Relaxed structures: R-3m Al4C3(0001) on P63/mmc BN(0001)

4 cells of Al4C3(0001) on 7 of BN(0001), with [11-20] along [5-4-10]; the film is strained by −0.6% and −0.6% in the plane and +0.2% along its normal. The learned potential PET-MAD placed the film on the substrate, for up to three pairs of terminations. DFT then relaxed up to 6 Å on each side of the interface, with the rest of the substrate held and the rest of the film rigid, and the same atoms of each slab alone.

The interface (48 Al, 42 B, 36 C and 42 N atoms), relaxed in r2SCAN+rVV10:
168
Lattice="-1.2511 6.5011 0 -5.0046 -4.3341 0 0 0 57.6" pbc="T T F"
B -4.988 -2.889 7.246
N -4.988 -1.444 7.246
N -2.486 -1.444 7.246
B -3.737 -0.722 7.246
B -1.234 -0.722 7.246
N -3.737 0.723 7.246
N -1.235 0.723 7.246
B -4.988 1.445 7.246
B -2.486 1.445 7.246
N -4.988 2.89 7.246
N -2.486 2.89 7.246
B -3.737 3.612 7.246
B -1.234 3.612 7.246
N -1.235 5.057 7.246
N -5.014 -2.898 10.569
B -5.014 -1.454 10.569
B -2.512 -1.454 10.569
N -3.763 -0.732 10.569
N -1.261 -0.731 10.569
B -3.763 0.713 10.569
B -1.261 0.713 10.569
N -5.014 1.436 10.569
N -2.512 1.436 10.569
B -5.014 2.88 10.569
B -2.512 2.88 10.569
N -3.763 3.603 10.569
N -1.261 3.603 10.569
B -1.261 5.047 10.569
B -5.005 -2.889 13.938
N -5.005 -1.445 13.938
N -2.502 -1.445 13.938
B -3.753 -0.722 13.938
B -1.251 -0.722 13.938
N -3.753 0.722 13.938
N -1.251 0.722 13.938
B -5.005 1.445 13.938
B -2.502 1.445 13.938
N -5.005 2.889 13.938
N -2.502 2.889 13.938
B -3.753 3.612 13.938
B -1.251 3.612 13.938
N -1.251 5.056 13.938
N -5.005 -2.889 17.173
B -5.005 -1.445 17.173
B -2.502 -1.445 17.173
N -3.753 -0.722 17.173
N -1.251 -0.722 17.173
B -3.753 0.722 17.173
B -1.251 0.722 17.173
N -5.005 1.445 17.173
N -2.502 1.445 17.173
B -5.005 2.889 17.173
B -2.502 2.889 17.173
N -3.753 3.612 17.173
N -1.251 3.612 17.173
B -1.251 5.056 17.173
B -5.009 -2.902 20.515
N -5.009 -1.458 20.515
N -2.506 -1.457 20.515
B -3.758 -0.735 20.515
B -1.255 -0.735 20.515
N -3.758 0.709 20.515
N -1.255 0.709 20.515
B -5.009 1.432 20.515
B -2.506 1.432 20.515
N -5.009 2.876 20.515
N -2.506 2.877 20.515
B -3.758 3.599 20.516
B -1.255 3.599 20.515
N -1.255 5.043 20.516
N -3.783 -0.754 23.846
N -5.032 -2.921 23.85
B -5.033 -1.476 23.858
B -2.532 -1.475 23.862
N -1.28 -0.752 23.891
B -3.781 0.689 23.863
B -1.279 0.693 23.867
N -5.032 1.412 23.888
N -2.531 1.414 23.858
B -5.033 2.858 23.862
B -2.533 2.858 23.863
N -3.783 3.582 23.851
N -1.281 3.579 23.883
B -1.28 5.025 23.895
Al -3.814 -2.295 27.342
Al -1.313 -0.129 27.332
Al -4.441 0.958 27.335
Al -1.936 3.124 27.336
C -3.19 -0.488 27.571
C -0.687 1.677 27.572
C -3.813 2.763 27.574
C -1.312 4.93 27.574
Al -3.188 -0.487 29.51
Al -0.688 1.677 29.51
Al -3.813 2.761 29.511
Al -1.312 4.93 29.511
C -3.815 -2.294 30.514
C -1.312 -0.127 30.517
C -4.44 0.956 30.516
C -1.938 3.123 30.516
Al -5.066 -0.85 31.508
Al -2.563 1.317 31.509
Al -5.691 2.401 31.508
Al -3.189 4.568 31.508
C -5.066 -0.849 33.422
C -2.563 1.317 33.422
C -5.691 2.401 33.422
C -3.189 4.568 33.422
Al -3.814 -2.295 33.763
Al -1.312 -0.128 33.763
Al -4.44 0.956 33.763
Al -1.938 3.123 33.763
Al -5.065 -0.851 35.586
Al -2.562 1.316 35.586
Al -5.69 2.4 35.586
Al -3.188 4.567 35.586
C -3.814 -2.296 35.926
C -1.312 -0.129 35.926
C -4.44 0.954 35.926
C -1.937 3.121 35.926
Al -3.814 -2.295 37.839
Al -1.312 -0.128 37.839
Al -4.44 0.956 37.839
Al -1.938 3.123 37.839
C -5.064 -0.85 38.834
C -2.562 1.317 38.834
C -5.69 2.4 38.834
C -3.187 4.567 38.834
Al -3.187 -0.489 39.829
Al -0.684 1.678 39.829
Al -3.812 2.762 39.829
Al -1.31 4.929 39.829
C -3.189 -0.488 41.742
C -0.687 1.679 41.742
C -3.815 2.762 41.742
C -1.312 4.929 41.742
Al -5.065 -0.85 42.083
Al -2.563 1.317 42.083
Al -5.691 2.401 42.083
Al -3.189 4.568 42.083
Al -3.188 -0.49 43.906
Al -0.686 1.677 43.906
Al -3.813 2.761 43.906
Al -1.311 4.928 43.906
C -5.065 -0.851 44.246
C -2.563 1.316 44.246
C -5.691 2.399 44.246
C -3.189 4.566 44.246
Al -5.064 -0.855 46.155
Al -2.562 1.312 46.155
Al -5.69 2.395 46.155
Al -3.188 4.562 46.155
C -3.187 -0.493 47.137
C -0.685 1.674 47.137
C -3.813 2.758 47.137
C -1.311 4.925 47.137
Al -3.811 -2.299 48.147
Al -1.308 -0.132 48.147
Al -4.436 0.952 48.147
Al -1.934 3.119 48.147
C -3.816 -2.299 50.088
C -1.314 -0.132 50.088
C -4.442 0.951 50.088
C -1.94 3.118 50.088
Al -3.19 -0.493 50.334
Al -0.688 1.674 50.334
Al -3.816 2.757 50.334
Al -1.313 4.924 50.334

The strained slab of R-3m Al4C3(0001) alone (48 Al and 36 C atoms), relaxed in r2SCAN+rVV10:
84
Lattice="-1.2511 6.5011 0 -5.0046 -4.3341 0 0 0 38.4" pbc="T T F"
Al -3.817 -2.294 7.713
Al -1.314 -0.127 7.713
Al -4.442 0.956 7.713
Al -1.94 3.123 7.713
C -3.191 -0.488 7.944
C -0.689 1.679 7.944
C -3.817 2.762 7.944
C -1.314 4.929 7.944
Al -3.191 -0.488 9.881
Al -0.689 1.679 9.881
Al -3.817 2.762 9.881
Al -1.315 4.929 9.881
C -3.817 -2.294 10.883
C -1.315 -0.127 10.883
C -4.443 0.957 10.883
C -1.941 3.124 10.883
Al -5.069 -0.849 11.876
Al -2.566 1.318 11.876
Al -5.694 2.402 11.876
Al -3.192 4.568 11.876
C -5.07 -0.848 13.789
C -2.568 1.319 13.789
C -5.696 2.403 13.789
C -3.193 4.57 13.789
Al -3.819 -2.293 14.13
Al -1.316 -0.126 14.13
Al -4.444 0.958 14.13
Al -1.942 3.125 14.13
Al -5.069 -0.849 15.953
Al -2.567 1.318 15.953
Al -5.695 2.401 15.953
Al -3.192 4.568 15.953
C -3.819 -2.294 16.293
C -1.316 -0.127 16.293
C -4.444 0.956 16.293
C -1.942 3.123 16.293
Al -3.819 -2.293 18.206
Al -1.317 -0.126 18.206
Al -4.444 0.957 18.206
Al -1.942 3.124 18.206
C -5.069 -0.849 19.201
C -2.566 1.318 19.201
C -5.694 2.402 19.201
C -3.192 4.569 19.201
Al -3.191 -0.487 20.196
Al -0.689 1.68 20.196
Al -3.817 2.764 20.196
Al -1.314 4.931 20.196
C -3.193 -0.487 22.109
C -0.691 1.68 22.109
C -3.819 2.764 22.109
C -1.317 4.931 22.109
Al -5.07 -0.848 22.45
Al -2.567 1.319 22.45
Al -5.695 2.402 22.45
Al -3.193 4.569 22.45
Al -3.192 -0.488 24.273
Al -0.69 1.679 24.273
Al -3.818 2.762 24.273
Al -1.316 4.929 24.273
C -5.07 -0.85 24.613
C -2.567 1.317 24.613
C -5.695 2.401 24.613
C -3.193 4.568 24.613
Al -5.069 -0.854 26.522
Al -2.566 1.313 26.522
Al -5.694 2.397 26.522
Al -3.192 4.564 26.522
C -3.192 -0.491 27.504
C -0.689 1.676 27.504
C -3.817 2.76 27.504
C -1.315 4.926 27.504
Al -3.815 -2.297 28.514
Al -1.313 -0.13 28.514
Al -4.441 0.954 28.514
Al -1.938 3.121 28.514
C -3.821 -2.298 30.455
C -1.318 -0.131 30.455
C -4.446 0.953 30.455
C -1.944 3.12 30.455
Al -3.195 -0.492 30.701
Al -0.692 1.675 30.701
Al -3.82 2.759 30.701
Al -1.318 4.926 30.701
